Relaxed structures: Fm-3m K2PtCl6(100) on Fm-3m RbBr(100)

1 cell of K2PtCl6(100) on 2 of RbBr(100), with [01-1] along [001]; the film is strained by +0.4% and +0.4% in the plane and −0.2% along its normal. The learned potential PET-MAD placed the film on the substrate, for up to three pairs of terminations. DFT then relaxed up to 6 Å on each side of the interface, with the rest of the substrate held and the rest of the film rigid, and the same atoms of each slab alone.

The interface (12 Br, 24 Cl, 8 K, 4 Pt and 12 Rb atoms), relaxed in r2SCAN+rVV10:
60
Lattice="4.8483 4.8483 0 -4.8483 4.8483 0 0 0 53.76" pbc="T T F"
Rb -2.424 2.425 7.436
Rb 2.424 2.424 7.436
Br -0.001 4.847 7.436
Br 4.847 4.847 7.436
Br 2.419 2.424 10.858
Rb -4.837 4.857 10.85
Rb 0.011 4.857 10.85
Br 2.419 7.272 10.858
Br 0 0 14.29
Rb -2.424 2.424 14.29
Rb 2.424 2.424 14.29
Br 0 4.848 14.29
Rb 0 0 17.718
Br -2.424 2.424 17.718
Br 2.424 2.424 17.718
Rb 0 4.848 17.718
Rb -2.353 2.488 21.145
Br 0.106 4.882 21.144
Rb -2.44 7.183 21.156
Br -0.051 9.638 21.167
Br -2.189 2.666 24.535
Rb 0.321 4.947 24.547
Rb 4.657 4.702 24.598
Br -2.525 6.987 24.556
Cl 0.112 7.196 27.095
K -2.31 4.77 27.451
Cl 0.135 4.859 29.437
Pt 0.121 7.19 29.43
Cl 0.107 9.521 29.445
Cl -2.21 7.172 29.469
Cl 2.452 7.205 29.454
Cl 0.128 7.185 31.749
K 2.549 4.764 31.812
Cl 0.125 2.34 31.937
K -2.298 4.762 31.88
Pt 0.125 2.339 34.263
Cl -2.204 2.404 34.263
Cl 0.194 4.668 34.262
Cl -4.789 4.859 34.261
Cl -2.396 7.12 34.266
Cl 0.122 2.341 36.59
K -2.305 4.762 36.674
K 2.544 4.765 36.674
Cl 0.124 7.189 36.758
Cl -4.655 4.668 39.083
Cl 0.059 4.859 39.083
Cl 2.453 7.12 39.087
Pt 0.125 7.188 39.084
Cl -2.204 7.252 39.084
Cl 0.119 7.186 41.416
K -2.306 4.763 41.536
K 2.542 4.759 41.455
Cl 0.134 2.341 41.629
Cl -2.209 2.372 43.916
Cl 0.142 4.673 43.915
Cl -4.746 4.856 43.913
Cl -2.391 7.149 43.936
Pt 0.124 2.34 43.954
K 2.54 4.774 45.842
Cl 0.116 2.34 46.307

The strained slab of Fm-3m K2PtCl6(100) alone (24 Cl, 8 K and 4 Pt atoms), relaxed in r2SCAN+rVV10:
36
Lattice="4.8483 4.8483 0 -4.8483 4.8483 0 0 0 33.6" pbc="T T F"
Cl 0.122 7.197 7.187
K -2.286 4.769 7.647
Pt 0.137 7.188 9.528
Cl 0.136 4.857 9.561
Cl -2.193 7.194 9.579
Cl 2.467 7.18 9.555
Cl 0.141 9.518 9.575
K 2.564 4.763 11.928
Cl 0.151 7.181 11.854
K -2.282 4.763 12.01
Cl 0.14 2.341 12.065
Pt 0.141 2.34 14.391
Cl -2.188 2.405 14.39
Cl 0.21 4.668 14.39
Cl -4.773 4.86 14.389
Cl -2.379 7.121 14.393
Cl 0.138 2.341 16.718
K -2.288 4.763 16.801
K 2.56 4.766 16.802
Cl 0.14 7.19 16.886
Cl -4.638 4.669 19.211
Cl 0.076 4.86 19.21
Cl 2.469 7.121 19.215
Pt 0.141 7.189 19.212
Cl -2.188 7.253 19.212
Cl 0.135 7.187 21.544
K 2.558 4.76 21.582
K -2.29 4.764 21.663
Cl 0.151 2.342 21.757
Cl -2.193 2.373 24.043
Cl 0.159 4.674 24.043
Cl -4.73 4.857 24.04
Pt 0.14 2.341 24.082
Cl -2.374 7.15 24.064
K 2.557 4.775 25.97
Cl 0.132 2.341 26.434
